Relaxed structures from a DFT study of an O vacancy near the interface of amorphous Al2O3 on amorphous In3GaZn2O8

They can include metastable forms and reference structures, such as a clean host or a free molecule. Learned potentials proposed many of the starting structures, and made any amorphous part.

A reaction's end (Al52Ga10H2In30O157Zn20, charge +2), relaxed in r2SCAN:
271
Lattice="11 0 0 0 11 0 0 0 26.1985" pbc="T T T"
O 7.547 9.485 0.246
O 0.37 10.14 0.2
In 8.269 3.536 0.347
In 2.531 3.764 0.59
O 5.561 7.147 0.589
Zn 6.934 0.237 0.835
Zn 3.59 0.371 0.774
O 9.258 5.204 0.963
Ga 5.726 5.261 1.034
O 5.981 3.21 1.148
In 3.496 7.471 1.093
In 9.412 9.176 1.081
O 1.359 7.789 1.177
O 3.847 5.227 1.4
In 0.102 6.098 1.399
Zn 0.035 2.508 1.581
O 9.176 2.267 1.696
O 3.282 9.703 1.726
O 3.289 2.073 1.907
Zn 1.347 9.767 1.948
O 1.048 4.022 2.268
O 5.821 0.126 2.444
O 9.425 7.534 2.391
O 0.847 0.852 2.526
Zn 8.449 5.77 2.644
O 8.818 10.579 2.552
O 6.526 5.637 2.739
In 5.313 2.147 2.772
O 3.963 7.274 3.169
Ga 10.31 0.175 3.444
Ga 2.315 1.586 3.445
Zn 4.06 5.182 3.384
Zn 8.837 2.775 3.501
O 0.546 6.558 3.612
O 0.203 9.501 3.6
In 4.276 9.495 3.552
O 7.142 1.993 3.924
O 9.411 4.55 3.973
Ga 10.166 7.781 4.093
In 7.236 10.725 4.127
O 4.659 3.535 4.206
Zn 2.299 7.151 4.242
O 6.125 8.953 4.236
O 3.48 0.383 4.272
In 0.607 4.471 4.291
In 6.35 6.9 4.518
O 10.027 1.551 4.587
O 2.616 5.321 4.816
O 1.739 2.601 4.88
O 8.496 7.157 4.98
O 2.914 8.737 5.198
Zn 1.157 9.543 5.314
In 6.279 2.898 5.592
O 8.788 10.201 5.562
O 6.8 5.011 5.664
O 10.809 8.156 5.886
Zn 4.259 0.504 6.022
O 6.288 0.525 5.967
In 8.909 5.059 5.994
In 3.119 3.877 6.123
O 0.043 4.85 6.293
O 5.137 6.958 6.269
In 9.121 1.079 6.423
Zn 1.141 1.591 6.482
O 4.486 2.379 6.605
O 8.113 2.984 6.705
In 8.808 8.44 6.772
O 1.228 10.66 6.842
Zn 0.341 6.585 7.004
In 3.811 8.248 7.083
Zn 5.812 5.486 7.287
O 10.598 1.887 7.546
O 9.305 6.495 7.609
O 4.261 10.299 7.618
O 2.083 2.878 7.718
O 1.723 7.735 7.862
O 7.107 8.786 7.939
In 6.374 10.792 7.966
O 4.135 4.717 8.068
Ga 0.875 9.449 8.146
O 8.279 0.604 8.344
In 3.976 2.563 8.657
In 7.73 2.806 8.764
O 10.122 9.225 8.792
O 6.788 4.838 8.912
O 5.902 1.722 8.955
In 0.387 3.023 9.04
Zn 8.561 5.698 9.178
O 4.259 7.969 9.216
O 9.458 3.965 9.583
Zn 2.239 7.476 9.815
In 6.465 8.113 9.78
O 1.754 9.628 9.786
In 3.86 10.12 9.801
O 3.161 1.123 9.955
In 4.747 5.228 10.014
In 9.27 0.117 10.061
O 5.988 10.13 10.229
Ga 10.092 8.105 10.325
O 10.807 1.41 10.372
O 8.434 7.257 10.405
O 1.789 3.71 10.482
Zn 1.343 0.336 10.621
O 0.444 6.909 10.603
O 7.971 1.799 10.832
O 4.572 3.292 10.756
Zn 5.974 1.832 10.957
O 3.101 6.203 11.134
O 5.932 6.53 11.119
Ga 2.97 2.543 11.446
O 9.857 9.591 11.507
In 9.116 3.309 11.592
In 1.254 5.289 11.775
O 3.699 9.468 11.911
O 2.049 1.07 12.228
Zn 7.753 6.588 12.196
In 4.421 7.45 12.298
Zn 5.604 10.279 12.328
O 10.833 3.788 12.485
O 5.455 1.121 12.646
O 7.939 4.697 12.607
H 10.401 1.056 12.728
O 6.184 8.526 12.773
H 9.714 0.982 13.015
O 2.913 3.251 13.247
Ga 9.96 9.034 13.291
O 8.679 7.723 13.519
In 2.526 9.513 13.64
O 0.661 8.432 13.715
Ga 1.872 1.769 13.879
O 0.914 5.587 13.909
O 3.336 7.52 13.99
Ga 6.161 1.712 14.246
O 5.869 3.605 14.228
Al 10.94 4.143 14.194
O 8.021 2.283 14.345
Al 7.614 4.151 14.28
Zn 4.055 4.182 14.451
O 1.652 0.107 14.638
In 7.093 8.657 14.615
O 9.575 10.061 14.845
O 6.537 10.691 14.765
O 0.687 2.71 14.893
Al 0.817 7.059 14.85
O 9.432 4.504 15.001
O 7.276 5.651 15.338
In 9.232 1.061 15.539
O 3.139 9.337 15.732
O 4.103 5.703 15.807
O 10.255 7.238 15.768
Al 3.663 7.594 15.831
Al 8.967 5.99 15.926
O 5.651 7.682 15.937
O 5.346 1.582 16.033
O 1.947 6.822 16.153
O 3.014 3.479 16.296
Al 9.857 8.941 16.276
Al 1.959 10.502 16.344
Al 5.795 5.856 16.388
Al 6.216 0.094 16.458
O 8.139 8.482 16.575
Al 1.204 2.623 16.707
Al 2.393 5.164 16.68
O 0.357 9.716 16.93
O 7.898 0.369 16.989
O 2.09 1.134 16.952
O 10.405 2.04 16.967
Al 4.57 2.857 17.027
O 0.623 4.338 17.023
O 5.733 4.203 17.263
O 5.535 9.803 17.411
Al 9.798 3.647 17.501
O 8.899 5.199 17.512
Al 6.606 8.265 17.498
O 3.865 7.705 17.847
O 8.05 2.916 17.871
O 6.66 6.426 17.963
Al 7.276 4.5 18.133
O 2.638 10.229 18.224
O 2.553 5.303 18.434
Al 4.123 9.352 18.36
Al 7.915 1.289 18.497
O 4.186 2.048 18.519
Al 0.859 9.633 18.694
Al 2.538 1.119 18.781
O 1.431 2.624 18.774
Al 2.721 6.957 18.962
O 6.437 0.621 19.198
Al 1.133 4.415 19.157
O 1.342 8.006 19.166
O 10.206 3.546 19.27
O 6.866 8.566 19.252
O 10.181 9.137 19.303
O 0.833 0.257 19.535
O 9.328 0.934 19.483
Al 10.887 1.881 19.547
O 0.051 5.785 19.499
Al 7.23 6.841 19.72
O 7.523 4.777 19.889
Al 10.681 7.476 19.948
Al 5.043 1.548 20.019
Al 9.444 5.09 20.048
O 8.938 6.855 20.073
O 4.544 9.355 20.147
Al 6.376 9.992 20.329
Al 9.474 10.37 20.313
O 3.335 0.871 20.456
O 3.443 6.796 20.557
O 1.866 4.333 20.908
O 5.933 6.41 20.866
O 5.914 2.845 20.971
O 7.965 10.234 21.109
O 0.465 1.941 21.27
Al 6.118 4.657 21.322
Al 4.835 7.775 21.317
O 5.552 0.361 21.424
Al 0.966 0.229 21.487
O 2.047 9.829 21.54
Al 3.777 10.441 21.536
O 9.801 4.703 21.735
Al 2.961 5.523 21.663
O 0.152 7.45 21.663
O 10.424 10.441 21.763
O 6.187 8.789 21.971
Al 1.397 3.118 22.108
O 4.375 4.588 22.202
Al 6.471 1.677 22.302
Al 1.696 8.188 22.413
Al 0.151 5.791 22.597
O 3.639 8.355 22.574
O 8.152 2.212 22.662
Al 7.565 9.56 22.692
O 7.175 4.83 22.821
O 1.934 6.354 22.82
Al 8.736 3.941 22.918
O 2.791 2.425 22.987
O 0.696 4.092 23.334
O 3.963 10.92 23.34
O 1.02 0.458 23.44
Al 4.151 3.416 23.515
O 8.999 8.902 23.5
Al 10.464 10.023 23.461
O 7.039 0.072 23.614
O 5.586 2.385 23.693
Al 2.65 0.902 23.902
O 0.755 8.838 23.882
O 10.053 5.936 23.983
O 5.022 6.471 24.007
Al 6.553 5.765 24.222
Al 4.139 7.923 24.204
Al 8.453 1.398 24.256
Al 5.399 10.8 24.384
Al 9.287 7.396 24.482
O 9.824 0.338 24.582
O 9.292 3.406 24.554
O 7.574 7.102 24.841
O 5.39 9.093 24.816
Al 10.982 4.06 24.929
O 4.005 3.412 25.289
O 2.819 8.07 25.346
Al 0.505 0.715 25.37
O 2.323 0.747 25.583
Al 5.671 2.597 25.6
O 6.564 4.602 25.558
Al 1.028 8.464 25.644
O 7.439 1.784 25.664
O 0.408 2.464 25.825
Al 6.552 8.201 25.822
O 5.171 0.773 25.851
O 10.267 7.844 25.866
O 1.033 5.051 25.972

A reaction's end (Al52Ga10H2In30O157Zn20, charge +2), relaxed in r2SCAN:
271
Lattice="11 0 0 0 11 0 0 0 26.1985" pbc="T T T"
O 0.33 10.072 0.218
O 7.536 9.478 0.252
In 8.236 3.525 0.404
In 2.55 3.753 0.637
O 5.537 7.157 0.616
Zn 6.928 0.239 0.814
Zn 3.591 0.342 0.779
O 9.22 5.192 1.009
Ga 5.723 5.271 1.047
In 3.47 7.458 1.111
In 9.396 9.125 1.073
O 5.975 3.202 1.156
O 1.323 7.739 1.172
O 3.846 5.221 1.425
In 0.083 6.044 1.41
Zn 0.046 2.45 1.62
O 9.183 2.246 1.716
O 3.268 9.676 1.744
O 3.284 2.045 1.916
Zn 1.333 9.719 1.962
O 1.039 3.997 2.28
O 5.834 0.115 2.437
O 9.44 7.509 2.405
O 0.855 0.812 2.557
O 8.84 10.534 2.572
Zn 8.442 5.756 2.7
In 5.321 2.128 2.784
O 6.513 5.635 2.762
O 3.952 7.264 3.185
Zn 4.096 5.177 3.415
Ga 10.317 0.127 3.484
Ga 2.324 1.56 3.47
Zn 8.86 2.75 3.528
O 0.561 6.532 3.632
O 0.228 9.464 3.633
In 4.275 9.475 3.57
O 7.155 1.982 3.935
O 9.425 4.527 4.006
Ga 10.186 7.76 4.109
In 7.249 10.715 4.13
O 4.676 3.514 4.215
O 6.133 8.946 4.244
O 3.512 0.376 4.283
In 0.626 4.457 4.317
Zn 2.31 7.133 4.283
O 10.046 1.522 4.613
In 6.365 6.9 4.551
O 2.639 5.301 4.839
O 1.75 2.586 4.901
O 8.512 7.142 4.997
O 2.934 8.725 5.23
Zn 1.171 9.513 5.36
In 6.291 2.886 5.611
O 8.806 10.186 5.575
O 6.813 5.003 5.682
O 10.82 8.132 5.906
Zn 4.275 0.517 6.039
O 6.31 0.521 5.976
In 8.926 5.043 6.026
In 3.123 3.875 6.172
O 0.071 4.843 6.324
O 5.163 6.971 6.304
In 9.131 1.065 6.449
Zn 1.144 1.588 6.509
O 4.495 2.383 6.636
O 8.133 2.975 6.729
In 8.829 8.428 6.797
O 1.242 10.66 6.864
Zn 0.365 6.585 7.039
In 3.854 8.279 7.122
Zn 5.82 5.477 7.302
O 10.607 1.849 7.605
O 9.327 6.478 7.636
O 4.269 10.335 7.64
O 2.087 2.855 7.754
O 1.749 7.769 7.888
O 7.148 8.791 7.985
In 6.391 10.786 7.978
O 4.145 4.717 8.087
Ga 0.917 9.49 8.208
O 8.3 0.595 8.368
In 3.965 2.551 8.706
In 7.738 2.786 8.795
O 10.164 9.224 8.835
O 5.906 1.716 8.935
O 6.814 4.814 8.916
In 0.377 3.008 9.086
Zn 8.578 5.676 9.204
O 4.332 8.055 9.251
O 9.448 3.93 9.658
Zn 2.253 7.495 9.81
O 1.79 9.672 9.85
In 6.519 8.185 9.866
In 3.913 10.146 9.856
In 4.818 5.201 10.031
In 9.293 0.087 10.086
O 3.198 1.135 10.078
O 6.03 10.215 10.262
O 8.483 7.248 10.411
Ga 10.152 8.076 10.351
O 10.822 1.379 10.483
O 1.73 3.71 10.5
Zn 1.443 0.414 10.708
O 4.599 3.267 10.744
O 0.505 6.899 10.667
Zn 5.954 1.678 10.92
O 7.961 1.732 10.858
O 3.188 6.283 11.042
O 5.997 6.511 11.12
O 9.842 9.556 11.536
Ga 2.988 2.686 11.584
In 9.124 3.208 11.65
In 1.471 5.294 11.87
O 3.728 9.538 11.992
Zn 7.79 6.526 12.153
In 4.462 7.475 12.258
O 2.075 1.216 12.415
Zn 5.599 10.327 12.625
O 5.346 1.2 12.674
O 10.838 3.39 12.685
O 8.039 4.677 12.653
O 6.232 8.527 12.699
O 2.86 4.009 12.914
Ga 9.892 8.949 13.283
Ga 0.694 1.681 13.471
O 8.671 7.613 13.544
H 10.182 1.064 13.57
In 2.48 9.464 13.621
O 0.623 8.417 13.72
O 0.633 5.668 13.813
O 3.369 7.494 13.96
Ga 6.007 1.932 14.202
O 5.774 3.788 14.23
O 7.861 2.344 14.329
Al 7.577 4.194 14.303
Al 10.922 4.155 14.282
Zn 3.931 4.365 14.383
In 7.063 8.504 14.604
H 0.315 10.496 14.679
O 6.447 10.514 14.667
O 1.194 10.933 14.653
O 0.943 2.847 14.853
Al 0.715 7.052 14.858
O 9.61 9.979 14.864
O 9.412 4.434 15.142
In 9.142 1.065 15.386
O 7.277 5.69 15.359
O 3.082 9.375 15.654
O 10.215 7.225 15.839
Al 3.634 7.591 15.811
O 5.321 1.566 15.945
O 4.074 5.732 15.867
O 5.61 7.671 15.942
Al 8.943 5.98 16.004
O 1.913 6.801 16.085
Al 6.165 0.039 16.321
O 3.041 3.501 16.311
Al 9.805 8.919 16.346
Al 5.772 5.842 16.412
Al 1.909 10.461 16.395
Al 1.276 2.614 16.611
O 8.097 8.455 16.597
Al 2.39 5.163 16.688
O 10.41 2.029 16.771
O 7.84 0.353 16.866
O 2.13 1.106 16.88
Al 4.57 2.842 16.982
O 0.636 4.326 16.987
O 0.329 9.678 16.964
O 5.746 4.174 17.236
Al 9.797 3.607 17.389
O 5.495 9.812 17.385
Al 6.561 8.265 17.502
O 8.884 5.178 17.577
O 8.051 2.873 17.804
O 3.803 7.729 17.823
O 6.616 6.421 17.967
Al 7.268 4.439 18.138
O 2.611 10.21 18.203
Al 7.904 1.237 18.405
O 2.528 5.308 18.436
Al 4.109 9.358 18.371
O 4.214 2.017 18.474
Al 2.553 1.119 18.741
O 1.433 2.59 18.724
Al 0.833 9.612 18.723
Al 2.699 6.955 18.97
Al 1.101 4.388 19.117
O 6.453 0.603 19.181
O 10.213 3.507 19.18
O 1.318 7.992 19.183
O 6.826 8.56 19.25
O 10.143 9.11 19.289
O 9.328 0.892 19.392
O 0.822 0.235 19.528
Al 10.884 1.857 19.517
O 0.029 5.769 19.458
Al 7.198 6.824 19.712
O 7.491 4.743 19.88
Al 10.644 7.447 19.936
Al 5.064 1.548 20.001
Al 9.421 5.052 19.966
O 8.908 6.824 20.044
O 4.518 9.354 20.146
Al 6.36 9.997 20.323
Al 9.449 10.36 20.291
O 3.334 0.879 20.416
O 3.425 6.784 20.558
O 1.835 4.312 20.891
O 5.916 6.401 20.874
O 5.905 2.839 20.98
O 7.948 10.232 21.099
O 0.447 1.925 21.243
Al 6.113 4.644 21.335
Al 4.812 7.765 21.33
O 5.543 0.368 21.403
Al 0.947 0.214 21.478
O 2.046 9.826 21.53
Al 3.77 10.471 21.509
O 9.82 4.648 21.642
O 0.117 7.448 21.646
Al 2.927 5.504 21.654
O 10.404 10.427 21.741
O 6.154 8.795 21.972
Al 1.355 3.108 22.098
O 4.346 4.581 22.208
Al 6.491 1.679 22.325
Al 1.671 8.171 22.403
Al 0.084 5.772 22.546
O 3.599 8.306 22.587
O 8.152 2.289 22.697
Al 7.528 9.583 22.688
O 7.161 4.859 22.834
O 1.867 6.317 22.803
O 2.746 2.425 23.005
Al 8.79 4.087 22.977
O 0.622 4.061 23.337
O 3.95 10.92 23.311
O 0.998 0.443 23.422
Al 10.426 10.012 23.441
Al 4.123 3.409 23.521
O 8.958 8.909 23.489
O 6.995 0.091 23.582
O 5.563 2.391 23.697
O 9.799 5.888 23.794
Al 2.627 0.877 23.891
O 0.724 8.826 23.872
O 4.974 6.449 24.047
Al 6.517 5.768 24.235
Al 4.106 7.912 24.22
Al 8.528 1.516 24.278
Al 9.214 7.382 24.437
Al 5.379 10.804 24.369
O 9.816 0.331 24.58
O 9.317 3.357 24.606
O 5.348 9.098 24.827
O 7.516 7.119 24.851
Al 0.041 3.867 24.968
O 3.981 3.394 25.303
Al 0.506 0.617 25.379
O 2.781 8.037 25.355
O 2.32 0.62 25.566
Al 5.66 2.591 25.598
O 6.554 4.607 25.574
Al 0.992 8.412 25.633
O 7.435 1.788 25.666
O 5.16 0.769 25.847
O 10.239 7.767 25.814
Al 6.512 8.214 25.836
O 0.443 2.348 25.864
O 0.993 4.968 25.971

A reaction's end (Al52Ga10H2In30O157Zn20, charge +2), relaxed in r2SCAN:
271
Lattice="11 0 0 0 11 0 0 0 26.1985" pbc="T T T"
O 0.327 10.081 0.221
O 7.529 9.478 0.266
In 8.236 3.526 0.394
In 2.548 3.776 0.629
O 5.542 7.158 0.606
Zn 6.903 0.235 0.816
Zn 3.567 0.376 0.782
O 9.224 5.196 1.001
Ga 5.727 5.277 1.04
In 3.479 7.476 1.103
In 9.392 9.134 1.086
O 5.973 3.211 1.16
O 1.33 7.747 1.172
O 3.85 5.236 1.423
In 0.085 6.056 1.408
Zn 0.047 2.484 1.613
O 9.183 2.27 1.728
O 3.27 9.699 1.738
O 3.288 2.079 1.924
Zn 1.337 9.73 1.958
O 1.038 4.032 2.284
O 9.441 7.52 2.426
O 5.839 0.142 2.458
O 0.861 0.848 2.556
O 8.852 10.55 2.587
Zn 8.454 5.761 2.691
In 5.325 2.156 2.804
O 6.523 5.652 2.758
O 3.971 7.292 3.172
Zn 4.121 5.212 3.409
Ga 10.333 0.158 3.48
Ga 2.325 1.592 3.477
Zn 8.87 2.785 3.537
O 0.572 6.567 3.649
O 0.241 9.492 3.636
In 4.301 9.509 3.554
O 7.168 2.013 3.951
O 9.445 4.56 4.018
Ga 10.195 7.791 4.129
In 7.269 10.745 4.147
O 4.696 3.555 4.234
O 6.159 8.972 4.228
O 3.52 0.406 4.275
In 0.646 4.493 4.328
Zn 2.328 7.175 4.269
In 6.403 6.931 4.539
O 10.062 1.552 4.616
O 2.658 5.346 4.835
O 1.771 2.624 4.918
O 8.533 7.181 5.037
O 2.978 8.75 5.226
Zn 1.212 9.538 5.348
In 6.319 2.9 5.642
O 8.81 10.216 5.609
O 6.839 5.019 5.675
O 10.844 8.179 5.922
Zn 4.278 0.53 6.034
O 6.313 0.549 5.982
In 8.948 5.085 6.038
In 3.175 3.93 6.159
O 0.093 4.872 6.346
O 5.256 7.044 6.324
In 9.178 1.106 6.459
Zn 1.203 1.64 6.545
O 4.491 2.399 6.63
O 8.181 3.016 6.76
In 8.845 8.469 6.847
O 1.314 10.706 6.836
Zn 0.397 6.631 7.032
In 3.912 8.316 7.128
Zn 5.885 5.529 7.3
O 4.291 10.355 7.627
O 10.671 1.797 7.679
O 9.372 6.511 7.66
O 2.1 2.989 7.778
O 1.808 7.829 7.872
In 6.407 10.809 7.984
O 4.212 4.776 8.069
O 7.229 8.837 8.142
Ga 0.974 9.553 8.19
O 8.317 0.629 8.341
In 4.005 2.601 8.694
In 7.773 2.826 8.836
O 10.212 9.272 8.812
O 5.939 1.785 8.918
O 6.877 4.857 8.918
In 0.392 3.124 9.051
Zn 8.628 5.72 9.233
O 4.395 8.13 9.313
O 9.497 3.97 9.729
Zn 2.35 7.559 9.771
O 1.775 9.756 9.858
In 3.9 10.204 9.858
In 9.373 0.104 10.004
O 3.166 1.173 9.965
In 4.934 5.248 10.014
In 6.613 8.324 10.085
O 6.004 10.38 10.225
Ga 10.229 8.135 10.345
O 10.799 1.49 10.538
O 8.579 7.272 10.458
O 0.606 6.989 10.64
Zn 1.461 0.539 10.716
O 4.545 3.334 10.703
O 1.494 3.78 10.705
O 8 1.73 10.811
Zn 6.002 1.497 10.883
O 3.27 6.323 10.989
O 6.113 6.485 11.197
O 9.938 9.609 11.513
Ga 2.979 2.872 11.593
In 9.372 3.006 11.657
In 1.538 5.508 11.905
O 3.664 9.559 12.026
Zn 7.965 6.353 12.138
In 4.519 7.52 12.216
O 2.207 1.362 12.36
H 8.079 0.387 12.52
O 6.245 8.681 12.542
O 5.322 1.279 12.669
O 8.346 4.552 12.733
Zn 5.388 10.393 12.819
O 2.887 4.19 12.921
H 7.955 10.855 13.026
Ga 9.891 8.98 13.257
O 10.401 2.435 13.366
O 8.641 7.635 13.471
O 0.552 8.213 13.643
In 2.35 9.332 13.604
O 0.351 5.43 13.702
Ga 1.12 1.549 13.763
O 3.403 7.392 13.9
O 5.817 3.872 14.149
Ga 5.937 2.016 14.204
Al 7.641 4.143 14.336
Zn 4.024 4.569 14.309
O 7.779 2.307 14.449
Al 10.828 3.883 14.387
In 7.033 8.47 14.529
O 1.213 10.895 14.523
O 6.26 10.411 14.685
Al 0.565 6.841 14.774
O 9.464 9.979 14.799
O 1.21 2.942 14.92
In 9.115 1.03 15.392
O 9.416 4.327 15.361
O 7.301 5.653 15.372
O 2.957 9.261 15.631
O 10.158 7.173 15.818
Al 3.584 7.532 15.777
O 5.277 1.574 15.928
O 4.08 5.702 15.903
O 1.858 6.638 15.914
O 5.597 7.64 15.897
Al 8.903 5.957 16.114
Al 6.086 0.021 16.313
Al 9.76 8.906 16.263
Al 1.782 10.437 16.255
Al 5.784 5.823 16.428
O 3.05 3.474 16.471
O 8.072 8.412 16.558
O 10.429 2.019 16.674
Al 1.337 2.605 16.703
Al 2.381 5.112 16.701
O 7.773 0.307 16.844
O 2.095 1.036 16.853
O 0.25 9.662 16.927
Al 4.568 2.813 17.034
O 0.617 4.296 17.056
Al 9.781 3.585 17.34
O 5.753 4.142 17.25
O 5.439 9.783 17.378
Al 6.541 8.264 17.473
O 8.857 5.157 17.683
O 8.05 2.818 17.783
O 3.739 7.688 17.783
O 6.591 6.426 17.96
Al 7.257 4.359 18.172
O 2.56 10.162 18.196
Al 7.875 1.184 18.389
O 2.491 5.303 18.444
Al 4.053 9.315 18.353
O 4.201 1.923 18.483
Al 2.524 1.026 18.732
O 1.424 2.533 18.71
Al 0.793 9.581 18.681
Al 2.664 6.937 18.976
Al 1.061 4.362 19.094
O 6.434 0.569 19.191
O 10.198 3.463 19.162
O 1.274 7.96 19.154
O 6.822 8.558 19.225
O 10.115 9.081 19.291
O 9.311 0.854 19.363
O 0.79 0.197 19.518
Al 10.864 1.824 19.516
O -0.001 5.741 19.47
Al 7.172 6.826 19.696
O 7.456 4.683 19.9
Al 9.39 5.022 19.944
Al 10.611 7.423 19.933
Al 5.026 1.491 20.02
O 8.873 6.795 20.047
O 4.498 9.308 20.131
Al 6.343 9.967 20.315
Al 9.431 10.334 20.288
O 3.291 0.819 20.434
O 3.4 6.77 20.557
O 1.817 4.282 20.875
O 5.893 6.375 20.851
O 5.863 2.798 20.986
O 7.929 10.221 21.099
O 0.434 1.897 21.236
Al 6.091 4.616 21.324
Al 4.799 7.737 21.32
O 5.513 0.321 21.41
Al 0.938 0.184 21.456
O 2.011 9.781 21.529
Al 3.741 10.403 21.524
O 9.785 4.632 21.637
Al 2.905 5.477 21.64
O 0.092 7.426 21.642
O 10.385 10.418 21.738
O 6.152 8.759 21.958
Al 1.341 3.085 22.086
O 4.329 4.566 22.203
Al 6.464 1.642 22.323
Al 1.643 8.145 22.4
Al 0.064 5.751 22.534
O 3.597 8.313 22.575
O 8.128 2.257 22.685
Al 7.515 9.564 22.686
O 7.14 4.836 22.826
O 1.855 6.301 22.79
Al 8.754 4.035 22.947
O 2.732 2.41 23.002
O 0.61 4.044 23.32
O 3.926 10.898 23.324
O 0.98 0.419 23.422
Al 10.422 10.013 23.44
Al 4.11 3.392 23.515
O 8.95 8.906 23.494
O 6.979 0.077 23.582
O 5.545 2.365 23.7
O 9.829 5.886 23.82
Al 2.606 0.865 23.888
O 0.705 8.806 23.873
O 4.975 6.453 24.03
Al 6.515 5.764 24.224
Al 4.105 7.915 24.209
Al 8.504 1.497 24.275
Al 9.225 7.38 24.441
Al 5.361 10.804 24.374
O 9.8 0.326 24.583
O 9.291 3.352 24.585
O 7.52 7.112 24.843
O 5.351 9.096 24.822
Al 0.014 3.891 24.951
O 3.978 3.4 25.299
O 2.781 8.046 25.347
Al 0.484 0.632 25.381
O 2.299 0.651 25.569
Al 5.652 2.592 25.6
O 6.55 4.605 25.567
Al 0.987 8.415 25.634
O 7.424 1.784 25.669
O 10.232 7.773 25.834
Al 6.519 8.212 25.827
O 5.148 0.768 25.856
O 0.405 2.365 25.856
O 0.987 4.974 25.962
